Relaxed structures from a DFT study of Cl substituting for Ti at the (131) twin boundary in C54 TiSi2

They can include metastable forms and reference structures, such as a clean host or a free molecule. Learned potentials proposed many of the starting structures, and made any amorphous part.

A periodic cell (ClSi96Ti47), relaxed in r2SCAN with the first 24 atoms held:
144
Lattice="6.2638 7.4844 0 -3.5063 7.4844 0 0 0 27.4326" pbc="T T T"
Ti 1.402 2.964 0.413
Si 0.336 5.353 0.404
Si -0.906 8.06 0.448
Si 3.979 8.061 0.448
Ti 2.78 10.448 0.413
Si 1.715 12.837 0.404
Si 0.205 0.773 0.925
Si 1.583 8.257 0.925
Ti -2.142 5.871 0.962
Ti 2.743 5.87 0.962
Si -1.057 3.393 1.124
Si 0.322 10.877 1.124
Si 1.327 4.375 25.55
Ti 0.109 6.912 25.626
Ti 4.994 6.912 25.626
Si 2.706 11.86 25.55
Si -0.995 9.371 25.68
Si 3.89 9.371 25.68
Si -2.344 6.435 25.895
Si 2.541 6.435 25.895
Si 0.037 1.687 26.008
Si 1.417 9.171 26.008
Ti -1.098 4.062 26.09
Ti 0.281 11.545 26.09
Ti 0.242 6.976 2.616
Ti 5.125 6.973 2.612
Si 1.443 4.504 2.723
Si -0.93 9.434 2.657
Si 3.953 9.432 2.656
Si 2.82 11.989 2.72
Ti 0.141 2.378 3.214
Si -1.007 4.834 3.211
Si 3.878 4.835 3.219
Ti 1.52 9.863 3.217
Si -2.209 7.37 3.273
Si 2.679 7.373 3.282
Si 1.413 5.997 4.942
Si 2.786 13.479 4.934
Ti 2.586 3.522 4.967
Si 0.259 8.523 4.983
Si 5.14 8.526 4.98
Ti 3.961 11.005 4.96
Si 0.14 3.906 5.527
Ti -1.035 6.387 5.495
Ti 3.852 6.395 5.518
Si -2.189 8.857 5.465
Si 2.692 8.863 5.485
Si 1.523 11.394 5.547
Si -1.141 2.509 7.171
Si -2.303 5.045 7.243
Ti -3.469 7.521 7.213
Ti 1.42 7.527 7.238
Si 0.251 10 7.183
Si 2.584 5.053 7.264
Si 0.133 5.394 7.739
Ti 1.304 2.911 7.76
Si -1.033 7.916 7.795
Si 3.867 7.923 7.833
Ti 2.686 10.395 7.806
Si 1.519 12.882 7.773
Si -2.313 6.504 9.434
Si 0.006 1.574 9.484
Ti -1.146 4.044 9.465
Si 2.603 6.543 9.488
Si 1.398 9.054 9.543
Ti 0.246 11.531 9.494
Si -1.071 9.42 9.948
Si 1.304 4.441 10.014
Si 3.834 9.402 10.047
Ti 0.118 6.893 10.066
Ti 5.041 6.932 10.145
Si 2.692 11.932 10.094
Si 0.008 3.16 11.677
Ti -2.249 8.021 11.676
Si 1.413 10.573 11.709
Si -1.162 5.615 11.939
Si 3.744 5.603 11.883
Ti 2.61 8.078 11.893
Si 1.302 5.817 12.15
Si 0.129 8.522 12.089
Si 5.144 8.59 12.3
Si 2.704 13.314 12.305
Ti 2.436 3.454 12.357
Ti 3.818 10.905 12.42
Si 0.829 1.912 13.821
Si 3.746 7.015 14.045
Ti -0.016 4.554 14.075
Si -1.28 7.134 14.081
Ti 1.323 12.003 14.113
Si 1.143 7.374 14.167
Si 2.462 9.535 14.274
Cl -0.181 10.15 14.403
Si 2.526 14.135 14.74
Si 2.301 5.267 14.763
Ti 4.878 9.091 14.841
Si 3.837 11.551 14.888
Si -1.156 5.6 16.302
Si 0.026 3.004 16.394
Ti -2.415 7.979 16.375
Ti 2.52 7.975 16.364
Si 3.728 5.48 16.599
Si 1.449 10.386 16.605
Si 0.071 7.62 17.029
Si 3.841 10.151 16.993
Ti 2.664 12.594 16.974
Ti 1.239 5.096 17.061
Si 4.957 7.581 17.072
Si -1.164 10.072 17.137
Si -0.013 1.495 18.707
Ti -1.177 3.982 18.737
Si -2.363 6.443 18.749
Si 1.345 8.951 18.727
Ti 0.178 11.432 18.719
Si 2.512 6.458 18.786
Si 0.071 6.134 19.245
Si 1.244 3.567 19.344
Si 4.967 6.11 19.261
Ti -1.085 8.559 19.319
Ti 3.81 8.585 19.293
Si 2.638 11.06 19.304
Si 2.519 4.984 20.964
Ti 1.343 7.451 21.023
Ti 6.227 7.457 21.006
Si 0.178 9.928 21.047
Si 5.067 9.931 21.046
Si 3.9 12.472 20.957
Si 2.626 9.584 21.536
Si 1.243 2.1 21.551
Ti 0.079 4.589 21.569
Si -1.103 7.061 21.612
Si 3.79 7.065 21.607
Ti 1.462 12.064 21.569
Ti 2.512 3.456 23.264
Si 1.358 5.938 23.301
Si 0.161 8.456 23.272
Si 5.049 8.462 23.263
Ti 3.89 10.941 23.258
Si 2.74 13.428 23.289
Si 0.065 3.068 23.848
Si -1.075 5.582 23.787
Si 3.811 5.584 23.784
Si 1.444 10.551 23.845
Ti -2.276 8.079 23.883
Ti 2.61 8.08 23.875

A periodic cell (ClSi96Ti47), relaxed in r2SCAN with the first 24 atoms held:
144
Lattice="6.2638 7.4844 0 -3.5063 7.4844 0 0 0 27.4326" pbc="T T T"
Ti 1.402 2.964 0.413
Si 0.336 5.353 0.404
Si -0.906 8.06 0.448
Si 3.979 8.061 0.448
Ti 2.78 10.448 0.413
Si 1.715 12.837 0.404
Si 0.205 0.773 0.925
Si 1.583 8.257 0.925
Ti -2.142 5.871 0.962
Ti 2.743 5.87 0.962
Si -1.057 3.393 1.124
Si 0.322 10.877 1.124
Si 1.327 4.375 25.55
Ti 0.109 6.912 25.626
Ti 4.994 6.912 25.626
Si 2.706 11.86 25.55
Si -0.995 9.371 25.68
Si 3.89 9.371 25.68
Si -2.344 6.435 25.895
Si 2.541 6.435 25.895
Si 0.037 1.687 26.008
Si 1.417 9.171 26.008
Ti -1.098 4.062 26.09
Ti 0.281 11.545 26.09
Ti 0.25 6.972 2.618
Ti 5.132 6.968 2.606
Si 1.452 4.5 2.725
Si -0.922 9.433 2.657
Si 3.96 9.426 2.65
Si 2.826 11.982 2.713
Ti 0.148 2.377 3.212
Si -0.998 4.83 3.203
Si 3.887 4.833 3.22
Ti 1.528 9.86 3.219
Si -2.2 7.368 3.265
Si 2.689 7.368 3.28
Si 2.803 13.479 4.921
Ti 2.606 3.517 4.978
Si 1.435 5.997 4.951
Si 0.273 8.515 4.981
Si 5.156 8.521 4.974
Ti 3.982 10.999 4.954
Si 0.159 3.902 5.522
Ti -1.015 6.377 5.485
Ti 3.874 6.391 5.516
Si -2.177 8.852 5.459
Si 2.711 8.856 5.475
Si 1.547 11.403 5.533
Si -1.128 2.503 7.154
Ti -3.451 7.501 7.188
Ti 1.45 7.528 7.239
Si 0.281 9.997 7.153
Si -2.265 5.041 7.256
Si 2.615 5.064 7.284
Ti 1.31 2.907 7.789
Si 0.175 5.395 7.758
Si -1.026 7.851 7.778
Si 3.891 7.911 7.837
Ti 2.711 10.39 7.785
Si 1.553 12.873 7.758
Si -0.083 1.579 9.392
Si -2.303 6.431 9.377
Ti -1.098 4.068 9.485
Si 2.618 6.519 9.506
Ti 0.318 11.577 9.514
Si 1.542 9.026 9.562
Si -0.83 9.438 9.564
Si 1.366 4.419 10.126
Ti 0.164 6.915 10.123
Si 3.898 9.465 10.063
Si 2.745 11.917 10.118
Ti 5.047 6.904 10.154
Cl -1.358 8.516 11.44
Si 1.437 10.631 11.74
Si 0.016 3.252 11.835
Ti 2.817 8.064 11.808
Si -1.112 5.55 11.993
Si 3.775 5.583 11.989
Si 5.373 8.544 12.21
Si 2.754 13.356 12.325
Si 1.368 5.894 12.373
Ti 3.843 10.885 12.403
Ti 2.502 3.383 12.457
Si 0.632 8.599 12.72
Ti 1.35 11.976 14.146
Si 1.01 2.08 14.153
Ti -0.009 4.532 14.174
Si -1.23 6.909 14.225
Si 3.599 6.926 14.178
Si 2.39 9.485 14.157
Ti 4.869 9.086 14.71
Si 2.522 14.203 14.659
Si 1.16 6.659 14.826
Si 2.427 4.075 14.918
Ti -0.04 9.104 14.931
Si 3.802 11.547 14.867
Si -1.198 5.523 16.399
Si 3.669 5.539 16.419
Ti -2.393 7.983 16.388
Ti 2.496 7.992 16.436
Si -0.076 2.982 16.467
Si 1.32 10.486 16.525
Ti 1.224 5.103 17.035
Si 4.947 7.601 17.043
Si -1.158 10.14 17.032
Si 3.762 10.139 16.981
Ti 2.61 12.608 16.971
Si 0.058 7.565 17.122
Si -0.042 1.496 18.711
Ti -1.222 3.966 18.742
Si 1.326 8.985 18.739
Si -2.395 6.45 18.755
Si 2.49 6.454 18.782
Ti 0.153 11.46 18.763
Si 1.215 3.58 19.341
Si 0.048 6.108 19.284
Si 4.941 6.118 19.253
Ti -1.113 8.584 19.31
Ti 3.78 8.593 19.288
Si 2.602 11.08 19.312
Si 2.495 4.99 20.972
Ti 1.323 7.46 21.024
Ti 6.208 7.46 21.008
Si 5.043 9.932 21.042
Si 3.879 12.472 20.959
Si 0.161 9.932 21.05
Si 1.227 2.102 21.549
Si 2.607 9.59 21.541
Ti 0.057 4.585 21.582
Si -1.12 7.064 21.612
Si 3.769 7.069 21.602
Ti 1.437 12.076 21.57
Ti 2.501 3.458 23.268
Si 1.349 5.944 23.301
Si 0.152 8.461 23.27
Si 5.038 8.461 23.265
Ti 3.88 10.943 23.26
Si 2.726 13.43 23.294
Si 0.053 3.07 23.849
Si -1.085 5.587 23.787
Si 3.802 5.588 23.784
Si 1.435 10.555 23.846
Ti -2.285 8.083 23.88
Ti 2.602 8.084 23.878

A periodic cell (ClSi96Ti47), relaxed in r2SCAN with the first 24 atoms held:
144
Lattice="6.2638 7.4844 0 -3.5063 7.4844 0 0 0 27.4326" pbc="T T T"
Ti 1.402 2.964 0.413
Si 0.336 5.353 0.404
Si -0.906 8.06 0.448
Si 3.979 8.061 0.448
Ti 2.78 10.448 0.413
Si 1.715 12.837 0.404
Si 0.205 0.773 0.925
Si 1.583 8.257 0.925
Ti -2.142 5.871 0.962
Ti 2.743 5.87 0.962
Si -1.057 3.393 1.124
Si 0.322 10.877 1.124
Si 1.327 4.375 25.55
Ti 0.109 6.912 25.626
Ti 4.994 6.912 25.626
Si 2.706 11.86 25.55
Si -0.995 9.371 25.68
Si 3.89 9.371 25.68
Si -2.344 6.435 25.895
Si 2.541 6.435 25.895
Si 0.037 1.687 26.008
Si 1.417 9.171 26.008
Ti -1.098 4.062 26.09
Ti 0.281 11.545 26.09
Ti 0.267 6.974 2.617
Ti 5.153 6.972 2.615
Si 1.467 4.5 2.722
Si -0.908 9.43 2.658
Si 3.978 9.431 2.658
Si 2.848 11.985 2.723
Ti 0.168 2.378 3.21
Si -0.976 4.836 3.21
Si 3.909 4.835 3.207
Ti 1.546 9.862 3.205
Si -2.179 7.37 3.271
Si 2.706 7.37 3.269
Si 1.464 5.995 4.932
Si 2.843 13.484 4.94
Ti 2.637 3.522 4.961
Si 0.31 8.521 4.976
Si 5.195 8.524 4.984
Ti 4.018 11.009 4.968
Si 0.2 3.912 5.532
Ti -0.977 6.393 5.498
Ti 3.906 6.393 5.495
Si -2.133 8.865 5.47
Si 2.751 8.865 5.46
Si 1.575 11.394 5.526
Si -1.049 2.515 7.176
Si 2.658 5.057 7.247
Ti -3.385 7.525 7.221
Ti 1.498 7.523 7.206
Si 0.326 9.99 7.172
Si -2.224 5.061 7.261
Si 1.597 12.886 7.737
Ti 1.394 2.915 7.778
Si 0.219 5.405 7.752
Si -0.942 7.912 7.801
Si 3.939 7.914 7.799
Ti 2.772 10.397 7.756
Si 2.679 6.518 9.448
Si 0.128 1.572 9.495
Ti -1.05 4.061 9.471
Si -2.194 6.55 9.485
Si 1.501 9.044 9.486
Ti 0.333 11.528 9.454
Si -0.936 9.402 9.999
Si 3.962 9.425 9.976
Si 1.398 4.447 10.066
Ti 5.128 6.934 10.114
Si 2.79 11.969 10.052
Ti 0.239 6.923 10.159
Si 1.54 10.511 11.542
Si 0.097 3.15 11.731
Si 3.781 5.593 11.744
Ti 2.795 8.043 11.723
Ti -2.103 8.07 11.78
Si -1.126 5.596 11.913
Si 5.245 8.574 12.215
Ti 2.542 3.381 12.289
Si 1.382 5.793 12.342
Si 0.378 8.534 12.325
Ti 3.916 10.877 12.325
Si 2.723 13.269 12.4
Si 0.898 1.974 13.971
Si 2.32 9.235 13.972
Ti -0.135 4.485 14.082
Si -1.388 6.906 14.132
Si 3.466 7.046 14.085
Cl 0.437 11.392 14.124
Si 1.041 6.647 14.745
Ti 4.8 9.098 14.745
Si 2.338 13.996 14.74
Ti -0.12 9.076 14.806
Si 3.624 11.57 14.802
Si 2.002 3.855 15.095
Si -1.295 5.507 16.328
Ti -2.494 7.96 16.337
Ti 2.409 7.992 16.397
Si -0.158 2.974 16.476
Si 3.598 5.609 16.588
Si 1.266 10.333 16.72
Si 3.69 10.156 16.915
Ti 1.163 5.113 17.023
Ti 2.535 12.572 17.006
Si -0.043 7.555 17.071
Si 4.874 7.636 17.057
Si -1.206 10.064 17.08
Si -0.099 1.49 18.714
Ti -1.276 3.958 18.706
Si -2.454 6.432 18.734
Si 1.276 8.936 18.748
Si 2.436 6.447 18.798
Ti 0.102 11.432 18.766
Si 1.162 3.572 19.348
Si -0.003 6.095 19.277
Si 4.883 6.111 19.252
Ti -1.174 8.554 19.32
Ti 3.734 8.584 19.314
Si 2.557 11.05 19.323
Si 3.845 12.467 20.948
Si 2.459 4.981 20.97
Ti 1.284 7.444 21.023
Ti 6.172 7.456 20.998
Si 5.007 9.934 21.04
Si 0.123 9.917 21.051
Si 1.191 2.097 21.556
Ti 0.024 4.582 21.585
Si -1.157 7.055 21.622
Si 3.738 7.06 21.616
Si 2.574 9.577 21.556
Ti 1.404 12.064 21.567
Ti 2.481 3.455 23.264
Si 1.329 5.934 23.306
Si 0.134 8.455 23.273
Si 5.02 8.457 23.266
Ti 3.862 10.941 23.261
Si 2.707 13.423 23.287
Si -1.1 5.587 23.79
Si 3.787 5.585 23.784
Si 1.417 10.554 23.848
Si 0.036 3.067 23.853
Ti -2.302 8.08 23.884
Ti 2.585 8.08 23.881

A periodic cell (ClSi96Ti47), relaxed in r2SCAN with the first 24 atoms held:
144
Lattice="6.2638 7.4844 0 -3.5063 7.4844 0 0 0 27.4326" pbc="T T T"
Ti 1.402 2.964 0.413
Si 0.336 5.353 0.404
Si -0.906 8.06 0.448
Si 3.979 8.061 0.448
Ti 2.78 10.448 0.413
Si 1.715 12.837 0.404
Si 0.205 0.773 0.925
Si 1.583 8.257 0.925
Ti -2.142 5.871 0.962
Ti 2.743 5.87 0.962
Si -1.057 3.393 1.124
Si 0.322 10.877 1.124
Si 1.327 4.375 25.55
Ti 0.109 6.912 25.626
Ti 4.994 6.912 25.626
Si 2.706 11.86 25.55
Si -0.995 9.371 25.68
Si 3.89 9.371 25.68
Si -2.344 6.435 25.895
Si 2.541 6.435 25.895
Si 0.037 1.687 26.008
Si 1.417 9.171 26.008
Ti -1.098 4.062 26.09
Ti 0.281 11.545 26.09
Ti 0.254 6.97 2.62
Ti 5.14 6.972 2.62
Si 1.456 4.497 2.727
Si -0.92 9.427 2.659
Si 3.966 9.429 2.664
Si 2.834 11.985 2.728
Ti 0.153 2.372 3.221
Si -0.993 4.828 3.219
Si 3.893 4.832 3.219
Ti 1.532 9.859 3.22
Si -2.192 7.364 3.283
Si 2.692 7.366 3.284
Si 1.437 5.98 4.944
Ti 2.614 3.512 4.974
Si 0.282 8.509 4.983
Si 5.168 8.523 5.004
Ti 3.993 11.002 4.981
Si 2.816 13.48 4.957
Ti -1.004 6.38 5.516
Ti 3.874 6.385 5.521
Si -2.161 8.852 5.489
Si 2.72 8.859 5.486
Si 1.552 11.383 5.543
Si 0.172 3.895 5.55
Si -1.096 2.508 7.201
Ti -3.427 7.519 7.248
Ti 1.461 7.495 7.221
Si 0.283 9.98 7.187
Si -2.256 5.046 7.28
Si 2.624 5.024 7.266
Ti 1.35 2.886 7.803
Si 0.186 5.368 7.776
Si -0.977 7.918 7.836
Si 3.893 7.914 7.839
Ti 2.718 10.391 7.819
Si 1.559 12.88 7.764
Ti -1.058 4.055 9.536
Si 2.641 6.505 9.49
Si -2.243 6.559 9.495
Si 1.392 8.968 9.482
Ti 0.32 11.495 9.472
Si 0.083 1.569 9.555
Si 3.884 9.403 10.017
Si 1.389 4.393 10.095
Ti 0.185 6.835 10.093
Ti 5.08 6.929 10.116
Si -1.018 9.35 10.056
Si 2.768 11.997 10.076
Si 1.606 10.387 11.448
Ti 2.649 8.084 11.843
Si 0.205 3.12 11.917
Si 3.753 5.729 11.874
Ti -2.262 8.02 11.929
Si -1.126 5.594 11.955
Si 5.109 8.604 12.144
Si 1.364 5.721 12.292
Si 0.229 8.037 12.332
Si 2.699 13.263 12.269
Ti 3.87 10.911 12.373
Cl -0.124 10.693 12.852
Si 1.014 2.175 14.103
Ti -0.063 4.522 14.157
Si -1.238 6.865 14.206
Si 3.595 6.905 14.151
Si 2.452 9.546 14.155
Ti 1.329 12.006 14.155
Si 2.509 14.235 14.593
Si 1.154 6.672 14.715
Ti -0.029 9.117 14.671
Ti 4.877 9.09 14.699
Si 3.79 11.562 14.85
Si 2.294 4.115 15.018
Si -1.228 5.52 16.416
Si 3.641 5.565 16.441
Ti -2.408 7.984 16.354
Ti 2.482 7.989 16.379
Si -0.095 2.984 16.463
Si 1.279 10.463 16.471
Ti 1.19 5.12 17.049
Si 4.931 7.616 17.026
Si -1.158 10.112 17.011
Si 3.728 10.139 16.964
Ti 2.578 12.603 16.951
Si 0.041 7.6 17.053
Si -0.059 1.496 18.706
Ti -1.237 3.969 18.721
Si -2.421 6.449 18.742
Si 1.319 8.982 18.707
Ti 0.142 11.457 18.726
Si 2.481 6.46 18.773
Si 4.92 6.123 19.241
Si 1.204 3.581 19.323
Si 0.031 6.124 19.251
Ti -1.127 8.587 19.276
Ti 3.766 8.597 19.27
Si 2.584 11.076 19.302
Si 3.869 12.477 20.944
Si 2.486 4.99 20.952
Ti 1.311 7.464 21.005
Ti 6.197 7.459 20.997
Si 0.147 9.935 21.027
Si 5.035 9.935 21.029
Si 1.217 2.102 21.538
Si 2.597 9.594 21.529
Ti 0.049 4.592 21.565
Si -1.13 7.07 21.599
Si 3.758 7.072 21.595
Ti 1.429 12.076 21.557
Ti 2.496 3.46 23.256
Si 1.343 5.945 23.288
Si 0.148 8.463 23.259
Si 5.034 8.462 23.256
Ti 3.875 10.944 23.253
Si 2.721 13.429 23.285
Si 0.05 3.071 23.846
Si -1.088 5.588 23.781
Si 3.797 5.59 23.779
Si 1.43 10.557 23.842
Ti -2.288 8.085 23.875
Ti 2.598 8.086 23.873

A periodic cell (ClSi96Ti47), relaxed in r2SCAN with the first 24 atoms held:
144
Lattice="6.2638 7.4844 0 -3.5063 7.4844 0 0 0 27.4326" pbc="T T T"
Ti 1.402 2.964 0.413
Si 0.336 5.353 0.404
Si -0.906 8.06 0.448
Si 3.979 8.061 0.448
Ti 2.78 10.448 0.413
Si 1.715 12.837 0.404
Si 0.205 0.773 0.925
Si 1.583 8.257 0.925
Ti -2.142 5.871 0.962
Ti 2.743 5.87 0.962
Si -1.057 3.393 1.124
Si 0.322 10.877 1.124
Si 1.327 4.375 25.55
Ti 0.109 6.912 25.626
Ti 4.994 6.912 25.626
Si 2.706 11.86 25.55
Si -0.995 9.371 25.68
Si 3.89 9.371 25.68
Si -2.344 6.435 25.895
Si 2.541 6.435 25.895
Si 0.037 1.687 26.008
Si 1.417 9.171 26.008
Ti -1.098 4.062 26.09
Ti 0.281 11.545 26.09
Ti 0.239 6.969 2.614
Ti 5.123 6.969 2.613
Si 1.441 4.496 2.722
Si -0.933 9.428 2.658
Si 3.95 9.427 2.657
Si 2.819 11.982 2.722
Ti 0.137 2.37 3.221
Si -1.01 4.826 3.22
Si 3.874 4.827 3.223
Ti 1.517 9.855 3.224
Si -2.211 7.362 3.281
Si 2.675 7.365 3.286
Si 1.405 5.983 4.947
Si 2.781 13.468 4.947
Ti 2.582 3.507 4.972
Si 0.253 8.511 4.993
Si 5.133 8.513 4.991
Ti 3.957 10.992 4.97
Si 0.137 3.891 5.543
Ti -1.041 6.372 5.511
Ti 3.845 6.376 5.521
Si -2.198 8.842 5.479
Si 2.687 8.847 5.492
Si 1.517 11.379 5.554
Si -1.149 2.488 7.185
Ti -3.477 7.503 7.235
Ti 1.412 7.5 7.24
Si 0.239 9.972 7.189
Si -2.314 5.033 7.267
Si 2.575 5.025 7.27
Ti 1.294 2.88 7.787
Si 0.124 5.364 7.754
Si -1.037 7.89 7.823
Si 3.851 7.897 7.845
Ti 2.676 10.377 7.815
Si 1.504 12.859 7.782
Si -0.004 1.532 9.519
Ti -1.161 4.02 9.486
Si -2.322 6.498 9.491
Si 2.58 6.497 9.494
Si 1.386 9.012 9.522
Ti 0.234 11.499 9.507
Si 1.287 4.378 10.033
Si -1.081 9.367 9.998
Si 3.816 9.373 10.046
Ti 0.119 6.875 10.079
Ti 5.01 6.881 10.133
Si 2.676 11.898 10.109
Si 0.016 3.092 11.781
Si 1.418 10.572 11.833
Si -1.175 5.629 11.915
Si 3.737 5.591 11.943
Ti 2.603 8.021 11.876
Ti -2.286 8.065 11.856
Si 1.293 5.741 12.109
Si 0.162 8.525 12.085
Si 5.058 8.521 12.194
Ti 2.453 3.41 12.312
Ti 3.842 10.911 12.347
Si 2.692 13.292 12.284
Ti -0.069 4.569 14.021
Si 0.994 2.196 14.089
Si 1.258 7.038 14.132
Si 2.433 9.599 14.1
Ti 1.32 12.001 14.116
Si -1.185 6.927 14.223
Si 3.68 6.909 14.19
Ti -0.031 9.221 14.615
Ti 4.897 9.105 14.702
Si 2.559 14.189 14.65
Si 2.361 4.195 14.761
Si 3.764 11.549 14.801
Si -1.226 5.477 16.238
Ti 2.495 8.009 16.301
Ti -2.369 8.08 16.312
Si -0.122 3.18 16.407
Si 3.734 5.525 16.427
Si 1.321 10.538 16.41
Si 2.231 2.97 16.904
Si 3.745 10.138 16.941
Ti 2.645 12.618 16.944
Cl 1.039 6.178 16.964
Si 4.964 7.619 17.016
Si 0.001 8.34 16.999
Si -0.021 1.539 18.671
Ti -1.252 3.962 18.727
Si -2.33 6.498 18.651
Ti 0.192 11.499 18.721
Si 1.382 9.035 18.799
Si 2.637 6.395 18.888
Si 5.043 6.156 19.215
Ti 3.817 8.617 19.245
Si 1.214 3.618 19.306
Ti -1.097 8.622 19.283
Si 2.619 11.115 19.292
Si -0.073 6.089 19.474
Si 3.909 12.496 20.943
Si 2.489 4.962 20.972
Ti 1.34 7.46 20.96
Ti 6.242 7.476 21.001
Si 5.063 9.928 21.029
Si 0.169 9.955 21.042
Si 1.247 2.126 21.52
Si 2.627 9.601 21.521
Ti 1.457 12.095 21.544
Ti 0.073 4.567 21.615
Si -1.104 7.084 21.637
Si 3.793 7.075 21.568
Ti 3.892 10.95 23.243
Ti 2.511 3.456 23.27
Si 1.358 5.951 23.301
Si 0.169 8.471 23.268
Si 5.051 8.467 23.252
Si 2.731 13.434 23.296
Si -1.078 5.592 23.788
Si 3.808 5.595 23.772
Si 1.449 10.566 23.836
Si 0.062 3.065 23.857
Ti -2.272 8.089 23.872
Ti 2.616 8.085 23.866

A periodic cell (ClSi96Ti47), relaxed in r2SCAN with the first 24 atoms held:
144
Lattice="6.2638 7.4844 0 -3.5063 7.4844 0 0 0 27.4326" pbc="T T T"
Ti 1.402 2.964 0.413
Si 0.336 5.353 0.404
Si -0.906 8.06 0.448
Si 3.979 8.061 0.448
Ti 2.78 10.448 0.413
Si 1.715 12.837 0.404
Si 0.205 0.773 0.925
Si 1.583 8.257 0.925
Ti -2.142 5.871 0.962
Ti 2.743 5.87 0.962
Si -1.057 3.393 1.124
Si 0.322 10.877 1.124
Si 1.327 4.375 25.55
Ti 0.109 6.912 25.626
Ti 4.994 6.912 25.626
Si 2.706 11.86 25.55
Si -0.995 9.371 25.68
Si 3.89 9.371 25.68
Si -2.344 6.435 25.895
Si 2.541 6.435 25.895
Si 0.037 1.687 26.008
Si 1.417 9.171 26.008
Ti -1.098 4.062 26.09
Ti 0.281 11.545 26.09
Ti 0.244 6.973 2.617
Ti 5.128 6.973 2.617
Si 1.446 4.501 2.725
Si -0.928 9.431 2.661
Si 3.955 9.431 2.66
Si 2.824 11.986 2.724
Ti 0.143 2.376 3.222
Si -1.004 4.832 3.22
Si 3.881 4.832 3.222
Ti 1.522 9.861 3.224
Si -2.205 7.369 3.283
Si 2.681 7.369 3.286
Ti 2.592 3.52 4.978
Si 1.416 5.995 4.953
Si 0.261 8.524 4.998
Si 5.145 8.524 4.995
Ti 3.969 11.004 4.974
Si 2.792 13.479 4.95
Si 0.149 3.904 5.547
Ti -1.03 6.385 5.513
Ti 3.856 6.388 5.522
Si -2.187 8.856 5.484
Si 2.698 8.859 5.49
Si 1.528 11.39 5.555
Si -1.13 2.504 7.188
Ti -3.46 7.517 7.242
Ti 1.428 7.518 7.246
Si 0.252 9.989 7.193
Si -2.298 5.046 7.268
Si 2.59 5.045 7.28
Ti 1.31 2.903 7.798
Si 0.139 5.388 7.762
Si -1.02 7.91 7.829
Si 3.869 7.914 7.846
Ti 2.691 10.389 7.812
Si 1.522 12.874 7.784
Si 0.016 1.553 9.519
Ti -1.13 4.043 9.497
Si -2.293 6.52 9.493
Si 2.606 6.532 9.507
Si 1.4 9.033 9.531
Ti 0.252 11.524 9.51
Si -1.056 9.391 10.006
Si 3.834 9.393 10.037
Si 1.323 4.445 10.063
Ti 0.146 6.894 10.1
Ti 5.038 6.905 10.134
Si 2.698 11.921 10.1
Si 0.047 3.152 11.739
Si 1.448 10.605 11.809
Si -1.14 5.633 11.928
Si 3.744 5.631 11.938
Ti -2.246 8.053 11.871
Ti 2.64 8.082 11.906
Si 0.204 8.559 12.08
Si 5.092 8.574 12.177
Ti 2.494 3.475 12.278
Si 1.335 5.824 12.254
Si 2.696 13.271 12.279
Ti 3.867 10.922 12.351
Si 1.005 2.195 13.844
Ti -0.056 4.542 14.07
Si -1.26 6.962 14.1
Si 2.476 9.609 14.116
Ti 1.312 11.967 14.097
Si 3.67 6.89 14.151
Si 1.148 6.724 14.605
Ti 0.068 9.136 14.567
Ti 4.939 9.062 14.716
Si 2.55 14.11 14.693
Si 2.345 3.96 14.845
Si 3.767 11.615 14.798
Si -0.526 3.486 16.341
Si 3.62 5.453 16.303
Si -1.337 5.841 16.305
Ti 2.495 7.969 16.311
Cl 0.463 1.294 16.399
Si 1.357 10.475 16.39
Ti 1.18 5.15 16.92
Si -0.952 10.078 16.914
Si 0.01 7.73 16.986
Ti 2.586 12.587 16.967
Si 4.834 7.383 17.104
Si 3.663 10.099 17.05
Ti -1.214 3.976 18.738
Si 2.504 6.444 18.697
Si 1.369 8.981 18.674
Ti 0.196 11.466 18.688
Si -2.373 6.441 18.772
Si -0.039 1.566 18.972
Si 1.255 3.606 19.225
Si 0.056 6.134 19.203
Ti 3.819 8.578 19.249
Si 4.979 6.11 19.277
Ti -1.056 8.599 19.305
Si 2.612 11.072 19.317
Si 2.513 4.995 20.923
Si 3.892 12.479 20.947
Ti 1.331 7.463 20.962
Si 0.175 9.945 21.017
Ti 2.717 14.919 21.038
Si 5.035 9.93 21.077
Si 1.24 2.104 21.517
Si 2.611 9.585 21.53
Ti 0.078 4.587 21.555
Si -1.096 7.058 21.592
Si 3.771 7.062 21.601
Ti 1.448 12.066 21.573
Ti 2.505 3.461 23.24
Si 1.354 5.952 23.272
Si 0.163 8.46 23.254
Si 5.042 8.458 23.267
Ti 3.884 10.939 23.255
Si 2.735 13.419 23.305
Si 0.062 3.071 23.848
Si -1.073 5.58 23.778
Si 3.804 5.589 23.779
Si 1.436 10.552 23.846
Ti -2.276 8.083 23.865
Ti 2.606 8.083 23.875
